Relaxed structures from a DFT study of an adlayer of Cp on Co/Si-terminated CoSi(100)

They can include metastable forms and reference structures, such as a clean host or a free molecule. Learned potentials proposed many of the starting structures, and made any amorphous part.

A slab (C35Co64H35Si64), relaxed in rev-vdW-DF2 with the first 64 atoms held:
198
Lattice="12.4992 0 0 0 12.4992 0 0 0 25" pbc="T T F"
Co 0 2.219 6
Co 6.25 2.219 6
Co 3.125 5.344 6
Co 9.374 5.344 6
Co 0 8.469 6
Co 6.25 8.469 6
Co 3.125 11.594 6
Co 9.374 11.594 6
Si 0.983 0 6.055
Si 7.232 0 6.055
Si 4.107 3.125 6.055
Si 10.357 3.125 6.055
Si 0.983 6.25 6.055
Si 7.232 6.25 6.055
Si 4.107 9.374 6.055
Si 10.357 9.374 6.055
Si 4.687 0.58 6.874
Si 10.937 0.58 6.874
Co 2.468 1.562 6.929
Co 8.718 1.562 6.929
Si 1.562 3.704 6.874
Si 7.812 3.704 6.874
Co 5.593 4.687 6.929
Co 11.842 4.687 6.929
Si 4.687 6.829 6.874
Si 10.937 6.829 6.874
Co 2.468 7.812 6.929
Co 8.718 7.812 6.929
Si 1.562 9.954 6.874
Si 7.812 9.954 6.874
Co 5.593 10.937 6.929
Co 11.842 10.937 6.929
Co 4.687 2.468 8.21
Co 10.937 2.468 8.21
Co 1.562 5.593 8.21
Co 7.812 5.593 8.21
Co 4.687 8.718 8.21
Co 10.937 8.718 8.21
Co 1.562 11.842 8.21
Co 7.812 11.842 8.21
Si 0.58 1.562 8.264
Si 6.829 1.562 8.264
Si 3.704 4.687 8.264
Si 9.954 4.687 8.264
Si 0.58 7.812 8.264
Si 6.829 7.812 8.264
Si 3.704 10.937 8.264
Si 9.954 10.937 8.264
Co 5.344 0 9.139
Co 11.594 0 9.139
Si 3.125 0.983 9.084
Si 9.374 0.983 9.084
Co 2.219 3.125 9.139
Co 8.469 3.125 9.139
Si 0 4.107 9.084
Si 6.25 4.107 9.084
Co 5.344 6.25 9.139
Co 11.594 6.25 9.139
Si 3.125 7.232 9.084
Si 9.374 7.232 9.084
Co 2.219 9.374 9.139
Co 8.469 9.374 9.139
Si 0 10.357 9.084
Si 6.25 10.357 9.084
Co 0.019 2.213 10.415
Co 6.266 2.231 10.422
Co 9.399 5.345 10.427
Co 3.147 5.356 10.425
Co 0.015 8.472 10.425
Co 6.262 8.467 10.42
Co 3.144 11.59 10.415
Co 9.387 11.587 10.424
Si 4.11 3.142 10.48
Si 10.364 3.126 10.478
Si 0.987 6.232 10.501
Si 7.243 6.247 10.482
Si 4.111 9.369 10.485
Si 10.358 9.365 10.495
Si 0.988 12.492 10.474
Si 7.237 12.498 10.472
Si 4.711 0.57 11.301
Si 10.955 0.55 11.306
Co 2.474 1.545 11.318
Co 8.719 1.568 11.301
Si 1.582 3.674 11.341
Si 7.837 3.691 11.321
Co 11.861 4.639 11.329
Co 5.596 4.684 11.338
Si 4.705 6.803 11.325
Si 10.943 6.809 11.298
Si 1.587 9.938 11.318
Si 7.818 9.924 11.325
Co 5.599 10.936 11.318
Co 11.853 10.922 11.348
Co 2.47 7.798 11.362
Co 8.733 7.785 11.366
Co 10.967 2.448 12.569
Co 4.731 2.484 12.573
Co 1.603 5.561 12.608
Co 7.847 5.584 12.577
Co 4.709 8.709 12.592
Co 10.968 8.726 12.612
Co 1.597 11.853 12.58
Co 7.83 11.856 12.584
Si 0.558 1.524 12.78
Si 6.847 1.521 12.814
Si 0.585 7.798 12.793
Si 6.814 7.754 12.761
Si 3.719 10.888 12.804
Si 9.935 10.86 12.787
Si 3.726 4.641 12.922
Si 9.956 4.66 12.851
Si 3.242 0.881 13.411
Si 9.416 0.894 13.385
Co 11.61 6.19 13.361
Co 2.277 2.956 13.518
Si 6.36 4.018 13.458
Si 3.207 7.145 13.502
Co 8.405 9.303 13.515
Si 0.092 10.299 13.486
Si 6.301 10.303 13.457
Co 5.317 12.394 13.518
Co 8.493 2.97 13.601
Si 0.043 4.039 13.601
Co 5.354 6.111 13.585
Si 9.51 7.161 13.604
Co 2.219 9.33 13.579
Co 11.52 12.39 13.595
C 2.483 8.041 15.21
C 1.373 2.63 15.342
H 6.647 6.262 15.292
C 12.041 11.285 15.321
H 5.852 1.351 15.374
H 1.339 1.547 15.429
H 10.003 2.267 15.438
H 7.048 8.479 15.536
H 11.897 10.197 15.529
C 5.405 0.364 15.555
C 9.079 2.832 15.612
C 0.13 3.431 15.554
H 0.644 6.817 15.629
C 8.975 7.298 15.565
H 3.343 7.405 15.61
C 8.133 8.52 15.578
H 3.804 9.851 15.649
H 9.829 11.643 15.592
C 2.466 3.447 15.728
C 5.623 6.116 15.671
H 8.497 6.321 15.714
C 2.815 9.399 15.724
H 7.269 11.618 15.677
C 10.831 12.055 15.688
H 11.697 2.927 15.816
H 10.014 4.873 15.779
H 3.496 3.125 15.861
C 1.231 7.684 15.901
H 1.687 11.774 15.879
H 5.765 3.899 16.128
C 6.269 11.793 16.058
C 0.632 11.921 16.085
C 9.286 4.167 16.173
C 0.567 4.599 16.296
C 1.939 4.655 16.309
H 5.19 8.247 16.335
C 8.831 9.488 16.311
C 4.24 0.344 16.443
H 3.432 1.075 16.431
C 5.427 4.887 16.443
C 10.139 7.624 16.367
H 7.803 1.152 16.454
C 8.131 2.185 16.525
C 5.111 7.18 16.535
H 10.968 6.944 16.552
H 8.443 10.46 16.6
C 11.192 0.438 16.739
H 12.382 5.334 16.714
H 2.549 5.456 16.717
C 10.058 8.94 16.775
C 1.97 9.618 16.828
C 0.988 8.592 16.9
C 0.083 0.354 16.957
C 5.651 11.169 17.125
H 10.489 1.051 17.302
C 8.498 4.312 17.291
H 10.786 9.486 17.372
C 4.404 11.842 17.372
C 7.787 3.074 17.512
H 0.649 0.985 17.643
C 4.822 5.188 17.636
H 0.175 8.552 17.622
H 2.107 10.399 17.569
C 4.625 6.618 17.698
H 6.036 10.322 17.694
H 8.416 5.202 17.916
H 3.725 11.61 18.192
H 7.09 2.89 18.329
H 4.536 4.479 18.413
H 4.186 7.16 18.535

A slab (C35Co64H35Si64), relaxed in rev-vdW-DF2 with the first 64 atoms held:
198
Lattice="12.4992 0 0 0 12.4992 0 0 0 25" pbc="T T F"
Co 0 2.219 6
Co 6.25 2.219 6
Co 3.125 5.344 6
Co 9.374 5.344 6
Co 0 8.469 6
Co 6.25 8.469 6
Co 3.125 11.594 6
Co 9.374 11.594 6
Si 0.983 0 6.055
Si 7.232 0 6.055
Si 4.107 3.125 6.055
Si 10.357 3.125 6.055
Si 0.983 6.25 6.055
Si 7.232 6.25 6.055
Si 4.107 9.374 6.055
Si 10.357 9.374 6.055
Si 4.687 0.58 6.874
Si 10.937 0.58 6.874
Co 2.468 1.562 6.929
Co 8.718 1.562 6.929
Si 1.562 3.704 6.874
Si 7.812 3.704 6.874
Co 5.593 4.687 6.929
Co 11.842 4.687 6.929
Si 4.687 6.829 6.874
Si 10.937 6.829 6.874
Co 2.468 7.812 6.929
Co 8.718 7.812 6.929
Si 1.562 9.954 6.874
Si 7.812 9.954 6.874
Co 5.593 10.937 6.929
Co 11.842 10.937 6.929
Co 4.687 2.468 8.21
Co 10.937 2.468 8.21
Co 1.562 5.593 8.21
Co 7.812 5.593 8.21
Co 4.687 8.718 8.21
Co 10.937 8.718 8.21
Co 1.562 11.842 8.21
Co 7.812 11.842 8.21
Si 0.58 1.562 8.264
Si 6.829 1.562 8.264
Si 3.704 4.687 8.264
Si 9.954 4.687 8.264
Si 0.58 7.812 8.264
Si 6.829 7.812 8.264
Si 3.704 10.937 8.264
Si 9.954 10.937 8.264
Co 5.344 0 9.139
Co 11.594 0 9.139
Si 3.125 0.983 9.084
Si 9.374 0.983 9.084
Co 2.219 3.125 9.139
Co 8.469 3.125 9.139
Si 0 4.107 9.084
Si 6.25 4.107 9.084
Co 5.344 6.25 9.139
Co 11.594 6.25 9.139
Si 3.125 7.232 9.084
Si 9.374 7.232 9.084
Co 2.219 9.374 9.139
Co 8.469 9.374 9.139
Si 0 10.357 9.084
Si 6.25 10.357 9.084
Co 0.013 2.231 10.405
Co 6.264 2.224 10.426
Co 3.14 5.353 10.419
Co 9.393 5.35 10.422
Co 0.026 8.458 10.414
Co 6.257 8.478 10.42
Co 3.159 11.595 10.414
Co 9.376 11.596 10.42
Si 4.113 3.116 10.493
Si 10.35 3.128 10.49
Si 0.988 6.237 10.501
Si 7.231 6.245 10.481
Si 4.108 9.365 10.503
Si 10.358 9.36 10.475
Si 1 12.496 10.463
Si 7.225 12.494 10.494
Si 4.71 0.552 11.337
Si 10.931 0.566 11.27
Co 2.503 1.522 11.329
Si 1.582 3.679 11.317
Si 7.822 3.67 11.345
Co 5.611 4.652 11.336
Si 4.699 6.819 11.309
Si 10.966 6.795 11.318
Co 8.733 7.796 11.318
Si 1.595 9.928 11.321
Si 7.819 9.93 11.327
Co 11.853 10.909 11.26
Co 8.72 1.526 11.36
Co 11.855 4.641 11.37
Co 2.482 7.785 11.383
Co 5.6 10.9 11.36
Co 1.626 11.861 12.543
Co 10.959 2.438 12.564
Co 4.734 2.49 12.6
Co 1.588 5.575 12.594
Co 7.855 5.61 12.564
Co 4.709 8.73 12.616
Co 10.993 8.735 12.574
Co 7.822 11.826 12.58
Si 0.574 1.577 12.71
Si 6.822 1.525 12.807
Si 9.948 4.628 12.811
Si 3.697 4.67 12.801
Si 0.599 7.758 12.794
Si 6.838 7.831 12.802
Si 3.708 10.894 12.827
Si 9.959 10.956 12.777
Co 11.623 12.442 13.34
Co 2.236 3.01 13.426
Co 5.395 6.19 13.388
Si 9.478 7.151 13.442
Si 0.066 10.335 13.368
Co 8.45 3.039 13.497
Co 11.578 6.17 13.471
Co 8.577 9.261 13.471
Co 5.359 12.398 13.509
Si 3.265 0.931 13.595
Si 9.523 0.908 13.606
Si 0.139 4.02 13.642
Si 6.337 4.105 13.599
Si 3.281 7.146 13.641
Co 2.14 9.325 13.56
Si 6.386 10.286 13.655
H 5.437 6.296 15.008
H 1.885 2.561 15.085
H 0.551 0.156 15.165
H 0.513 7.921 15.185
C 2.385 1.516 15.312
H 10.992 3.446 15.348
C 5.794 5.149 15.254
C 1.567 8.198 15.256
H 8.205 0.102 15.446
H 10.977 6.112 15.351
C 9.111 9.668 15.415
C 5.003 11.613 15.428
C 8.941 0.909 15.532
H 7.393 2.592 15.541
C 11.912 4.013 15.526
C 2.612 7.152 15.518
H 8.497 10.565 15.508
H 3.908 11.569 15.455
H 5.194 9.368 15.631
C 11.796 5.47 15.737
H 2.28 6.128 15.72
C 5.733 10.319 15.663
C 1.359 0.548 15.785
C 8.406 2.267 15.789
H 3.728 4.392 15.782
H 7.92 5.7 15.813
H 7.581 8.045 15.843
H 11.146 10.591 15.752
C 8.618 8.376 15.877
C 1.997 9.396 15.878
C 10.484 9.739 15.89
H 1.391 10.289 16.017
C 4.739 4.605 16.127
C 5.692 0.083 16.22
H 5.473 1.144 16.24
C 6.954 5.336 16.157
C 10.039 0.748 16.476
C 3.209 1.749 16.517
C 3.52 7.782 16.484
H 4.026 2.459 16.551
C 0.32 3.548 16.567
C 9.639 7.744 16.601
C 10.773 8.601 16.619
H 10.656 12.357 16.566
C 3.162 9.092 16.67
C 6.64 10.58 16.744
H 0.562 2.506 16.754
C 9.188 2.844 16.782
C 0.141 5.814 16.779
H 4.378 7.277 16.931
C 6.652 11.946 17.025
C 1.611 0.222 17.089
H 9.568 6.771 17.084
H 11.713 8.409 17.128
C 10.179 1.908 17.205
H 9.061 3.845 17.186
H 0.316 6.808 17.177
C 0.767 4.631 17.285
H 3.675 9.812 17.307
H 7.231 9.832 17.266
C 5.228 4.489 17.401
C 6.598 4.946 17.419
C 2.752 0.978 17.547
H 1.041 12.013 17.691
H 7.305 12.443 17.742
H 10.933 2.098 17.966
H 1.47 4.602 18.118
H 4.683 4.106 18.264
H 7.241 4.947 18.299
H 3.184 0.926 18.546

A slab (C40Co64H40Si64), relaxed in rev-vdW-DF2 with the first 64 atoms held:
208
Lattice="12.4992 0 0 0 12.4992 0 0 0 25" pbc="T T F"
Co 0 2.219 6
Co 6.25 2.219 6
Co 3.125 5.344 6
Co 9.374 5.344 6
Co 0 8.469 6
Co 6.25 8.469 6
Co 3.125 11.594 6
Co 9.374 11.594 6
Si 0.983 0 6.055
Si 7.232 0 6.055
Si 4.107 3.125 6.055
Si 10.357 3.125 6.055
Si 0.983 6.25 6.055
Si 7.232 6.25 6.055
Si 4.107 9.374 6.055
Si 10.357 9.374 6.055
Si 4.687 0.58 6.874
Si 10.937 0.58 6.874
Co 2.468 1.562 6.929
Co 8.718 1.562 6.929
Si 1.562 3.704 6.874
Si 7.812 3.704 6.874
Co 5.593 4.687 6.929
Co 11.842 4.687 6.929
Si 4.687 6.829 6.874
Si 10.937 6.829 6.874
Co 2.468 7.812 6.929
Co 8.718 7.812 6.929
Si 1.562 9.954 6.874
Si 7.812 9.954 6.874
Co 5.593 10.937 6.929
Co 11.842 10.937 6.929
Co 4.687 2.468 8.21
Co 10.937 2.468 8.21
Co 1.562 5.593 8.21
Co 7.812 5.593 8.21
Co 4.687 8.718 8.21
Co 10.937 8.718 8.21
Co 1.562 11.842 8.21
Co 7.812 11.842 8.21
Si 0.58 1.562 8.264
Si 6.829 1.562 8.264
Si 3.704 4.687 8.264
Si 9.954 4.687 8.264
Si 0.58 7.812 8.264
Si 6.829 7.812 8.264
Si 3.704 10.937 8.264
Si 9.954 10.937 8.264
Co 5.344 0 9.139
Co 11.594 0 9.139
Si 3.125 0.983 9.084
Si 9.374 0.983 9.084
Co 2.219 3.125 9.139
Co 8.469 3.125 9.139
Si 0 4.107 9.084
Si 6.25 4.107 9.084
Co 5.344 6.25 9.139
Co 11.594 6.25 9.139
Si 3.125 7.232 9.084
Si 9.374 7.232 9.084
Co 2.219 9.374 9.139
Co 8.469 9.374 9.139
Si 0 10.357 9.084
Si 6.25 10.357 9.084
Co 0.018 2.22 10.423
Co 6.267 2.22 10.423
Co 3.142 5.345 10.423
Co 9.392 5.344 10.423
Co 0.018 8.469 10.423
Co 6.267 8.469 10.423
Co 3.143 11.594 10.423
Co 9.392 11.594 10.423
Si 4.113 3.122 10.481
Si 10.363 3.122 10.481
Si 0.989 6.247 10.481
Si 7.238 6.247 10.481
Si 4.113 9.372 10.481
Si 10.363 9.372 10.481
Si 0.989 12.497 10.481
Si 7.238 12.497 10.481
Si 4.705 0.552 11.322
Si 10.955 0.552 11.322
Co 2.475 1.553 11.335
Co 8.725 1.552 11.335
Si 1.58 3.677 11.322
Si 7.83 3.677 11.322
Co 5.6 4.677 11.334
Co 11.85 4.677 11.334
Si 4.705 6.802 11.322
Si 10.955 6.801 11.322
Co 2.475 7.803 11.335
Co 8.725 7.802 11.335
Si 1.581 9.927 11.322
Si 7.83 9.926 11.322
Co 5.6 10.927 11.335
Co 11.85 10.926 11.334
Co 4.724 2.456 12.584
Co 10.973 2.456 12.585
Co 1.599 5.581 12.584
Co 7.848 5.581 12.584
Co 4.724 8.706 12.585
Co 10.973 8.706 12.584
Co 1.599 11.831 12.584
Co 7.848 11.83 12.584
Si 0.588 1.498 12.822
Si 6.837 1.498 12.821
Si 3.712 4.624 12.822
Si 9.962 4.623 12.822
Si 0.588 7.748 12.822
Si 6.837 7.748 12.822
Si 3.713 10.873 12.822
Si 9.962 10.872 12.822
Si 3.211 0.9 13.462
Si 9.461 0.898 13.462
Si 0.086 4.022 13.462
Si 6.336 4.023 13.461
Si 3.211 7.149 13.463
Si 9.461 7.148 13.461
Si 0.086 10.272 13.46
Si 6.336 10.272 13.462
Co 2.205 2.987 13.575
Co 8.455 2.985 13.574
Co 5.331 6.109 13.573
Co 11.58 6.108 13.573
Co 2.206 9.237 13.575
Co 8.456 9.234 13.574
Co 5.331 12.358 13.573
Co 11.58 12.357 13.572
H 0.477 6.222 15.347
H 6.727 6.233 15.346
H 0.477 12.481 15.343
H 6.727 12.478 15.347
H 3.599 3.099 15.353
H 9.849 3.092 15.351
H 3.599 9.345 15.352
H 9.85 9.345 15.351
C 5.666 0.122 15.598
C 11.913 0.111 15.598
C 8.789 3.248 15.6
C 2.538 3.259 15.599
C 5.665 6.367 15.598
C 11.915 6.367 15.598
C 2.541 9.512 15.6
C 8.79 9.497 15.599
H 5.626 2.372 15.7
H 11.855 2.359 15.729
H 2.532 5.511 15.702
H 8.776 5.499 15.704
H 5.612 8.616 15.718
H 11.882 8.616 15.707
H 8.771 11.747 15.711
H 2.544 11.764 15.69
C 5.336 1.428 16.157
C 11.572 1.408 16.173
C 2.227 4.571 16.155
C 8.475 4.559 16.159
C 5.326 7.668 16.166
C 11.589 7.673 16.161
C 2.237 10.828 16.151
C 8.471 10.804 16.162
H 2.077 1.228 16.501
H 8.335 1.215 16.502
H 5.252 4.321 16.487
H 11.483 4.328 16.495
H 2.072 7.488 16.514
H 8.343 7.46 16.494
H 5.241 10.584 16.503
H 11.508 10.558 16.477
C 1.992 2.309 16.572
C 8.248 2.296 16.573
C 5.145 5.398 16.567
C 11.386 5.407 16.57
C 8.251 8.539 16.569
C 1.993 8.57 16.579
C 11.398 11.635 16.562
C 5.141 11.663 16.574
C 10.912 1.217 17.374
C 4.672 1.259 17.359
C 1.554 4.412 17.354
C 7.808 4.397 17.36
C 4.664 7.485 17.367
C 10.926 7.501 17.362
C 7.802 10.636 17.361
C 1.568 10.679 17.352
C 1.406 3.008 17.608
C 7.666 2.993 17.613
C 4.55 6.077 17.612
C 10.799 6.096 17.613
C 7.663 9.231 17.609
C 1.416 9.278 17.615
C 10.803 12.307 17.611
C 4.551 12.354 17.615
H 10.547 2.001 18.035
H 4.312 2.055 18.009
H 1.206 5.213 18.005
H 7.461 5.196 18.013
H 4.3 8.274 18.024
H 10.569 8.296 18.017
H 7.451 11.432 18.016
H 1.227 11.485 18
H 0.908 2.57 18.472
H 7.173 2.553 18.479
H 4.069 5.622 18.476
H 10.314 5.648 18.479
H 0.92 8.847 18.483
H 7.171 8.786 18.473
H 10.325 11.845 18.474
H 4.068 11.908 18.483

A slab (C40Co64H40Si64), relaxed in rev-vdW-DF2 with the first 64 atoms held:
208
Lattice="12.4992 0 0 0 12.4992 0 0 0 25" pbc="T T F"
Co 0 2.219 6
Co 6.25 2.219 6
Co 3.125 5.344 6
Co 9.374 5.344 6
Co 0 8.469 6
Co 6.25 8.469 6
Co 3.125 11.594 6
Co 9.374 11.594 6
Si 0.983 0 6.055
Si 7.232 0 6.055
Si 4.107 3.125 6.055
Si 10.357 3.125 6.055
Si 0.983 6.25 6.055
Si 7.232 6.25 6.055
Si 4.107 9.374 6.055
Si 10.357 9.374 6.055
Si 4.687 0.58 6.874
Si 10.937 0.58 6.874
Co 2.468 1.562 6.929
Co 8.718 1.562 6.929
Si 1.562 3.704 6.874
Si 7.812 3.704 6.874
Co 5.593 4.687 6.929
Co 11.842 4.687 6.929
Si 4.687 6.829 6.874
Si 10.937 6.829 6.874
Co 2.468 7.812 6.929
Co 8.718 7.812 6.929
Si 1.562 9.954 6.874
Si 7.812 9.954 6.874
Co 5.593 10.937 6.929
Co 11.842 10.937 6.929
Co 4.687 2.468 8.21
Co 10.937 2.468 8.21
Co 1.562 5.593 8.21
Co 7.812 5.593 8.21
Co 4.687 8.718 8.21
Co 10.937 8.718 8.21
Co 1.562 11.842 8.21
Co 7.812 11.842 8.21
Si 0.58 1.562 8.264
Si 6.829 1.562 8.264
Si 3.704 4.687 8.264
Si 9.954 4.687 8.264
Si 0.58 7.812 8.264
Si 6.829 7.812 8.264
Si 3.704 10.937 8.264
Si 9.954 10.937 8.264
Co 5.344 0 9.139
Co 11.594 0 9.139
Si 3.125 0.983 9.084
Si 9.374 0.983 9.084
Co 2.219 3.125 9.139
Co 8.469 3.125 9.139
Si 0 4.107 9.084
Si 6.25 4.107 9.084
Co 5.344 6.25 9.139
Co 11.594 6.25 9.139
Si 3.125 7.232 9.084
Si 9.374 7.232 9.084
Co 2.219 9.374 9.139
Co 8.469 9.374 9.139
Si 0 10.357 9.084
Si 6.25 10.357 9.084
Co 0.019 2.209 10.42
Co 6.262 2.221 10.421
Co 3.15 5.347 10.427
Co 9.393 5.346 10.423
Co 0.016 8.469 10.429
Co 6.268 8.467 10.42
Co 3.14 11.581 10.419
Co 9.389 11.591 10.426
Si 7.237 0.002 10.477
Si 4.11 3.125 10.481
Si 10.366 3.125 10.468
Si 0.997 6.244 10.486
Si 7.239 6.252 10.479
Si 4.108 9.357 10.486
Si 10.366 9.373 10.488
Si 0.985 12.487 10.476
Si 4.705 0.552 11.304
Si 10.949 0.558 11.314
Co 2.476 1.553 11.309
Co 8.709 1.571 11.332
Si 1.591 3.68 11.317
Si 7.823 3.679 11.317
Co 5.599 4.67 11.34
Co 11.869 4.678 11.302
Si 4.711 6.792 11.327
Si 10.953 6.808 11.323
Co 8.726 7.812 11.334
Si 1.575 9.915 11.332
Si 7.822 9.931 11.323
Co 5.599 10.924 11.323
Co 2.481 7.776 11.38
Co 11.853 10.914 11.372
Co 4.71 2.446 12.581
Co 10.963 2.489 12.568
Co 1.613 5.57 12.596
Co 7.846 5.572 12.573
Co 4.719 8.684 12.582
Co 10.96 8.711 12.603
Co 1.574 11.835 12.569
Co 7.827 11.85 12.583
Si 0.577 1.498 12.796
Si 6.824 1.512 12.825
Si 9.97 4.636 12.773
Si 0.556 7.766 12.784
Si 6.844 7.757 12.821
Si 3.707 10.87 12.786
Si 9.933 10.873 12.775
Si 3.711 4.621 12.879
Si 3.194 0.846 13.41
Si 9.436 0.922 13.433
Si 0.094 4.001 13.434
Si 6.319 4 13.459
Co 5.389 6.103 13.547
Co 11.587 6.082 13.538
Si 9.449 7.143 13.477
Co 2.215 9.273 13.521
Si 6.317 10.266 13.455
Co 11.507 12.428 13.514
Co 2.207 2.943 13.574
Co 8.456 3.031 13.631
Si 3.235 7.1 13.569
Co 8.44 9.24 13.587
Si 0.093 10.286 13.584
Co 5.313 12.361 13.559
H 9.785 4.544 15.242
H 6.858 6.217 15.23
H 0.06 6.479 15.194
H 3.596 2.585 15.321
C 2.778 7.861 15.331
H 9.756 9.541 15.301
H 3.632 9.976 15.329
H 6.656 12.439 15.332
C 12.406 11.149 15.418
H 12.339 0.935 15.457
H 10.167 2.005 15.524
C 8.987 3.86 15.521
H 1.003 11.207 15.466
H 8.566 11.877 15.536
C 5.601 0.101 15.593
C 9.165 2.426 15.611
C 2.559 2.814 15.61
C 11.65 5.978 15.606
C 5.823 6.395 15.564
H 3.85 7.635 15.636
C 2.772 9.351 15.577
C 8.699 9.635 15.612
C 11.799 0.001 15.654
H 5.636 2.339 15.786
H 5.953 8.639 15.796
H 12.43 3.886 16.021
H 1.871 0.707 16.093
C 8.339 10.966 16.085
C 5.302 1.39 16.196
H 2.954 4.929 16.2
C 5.632 7.691 16.219
H 10.534 7.828 16.223
C 11.825 4.731 16.344
C 1.887 1.757 16.378
C 2.475 3.992 16.448
H 5.278 4.349 16.376
C 10.79 6.798 16.437
C 1.913 7.316 16.382
C 11.807 10.285 16.441
H 5.169 10.542 16.44
C 5.296 5.425 16.528
H 1.642 6.272 16.488
H 11.969 9.214 16.502
C 5.032 11.616 16.518
C 8.085 4.236 16.568
C 8.286 1.976 16.683
H 8.43 7.662 16.704
C 8.309 8.74 16.711
H 7.83 5.256 16.834
C 2.122 9.544 16.806
C 11.013 12.384 16.809
H 8.168 0.948 17.008
H 10.548 0.719 17.334
C 7.673 3.083 17.259
C 1.58 8.319 17.265
C 7.781 10.871 17.342
C 11.004 11.04 17.263
C 4.592 1.194 17.363
H 2.116 10.483 17.36
C 11.091 4.796 17.507
C 5.066 7.494 17.464
C 1.41 2.293 17.552
C 1.802 3.679 17.609
C 4.835 6.087 17.643
C 10.449 6.084 17.568
C 4.415 12.279 17.555
C 7.771 9.486 17.731
H 4.214 1.974 18.023
H 7.413 11.691 17.958
H 6.957 3.056 18.08
H 10.431 10.661 18.107
H 10.991 4.003 18.248
H 0.994 8.187 18.175
H 4.805 8.274 18.179
H 0.862 1.756 18.327
H 1.579 4.364 18.427
H 9.815 6.435 18.382
H 3.906 11.82 18.403
H 4.36 5.629 18.51
H 7.371 9.096 18.665
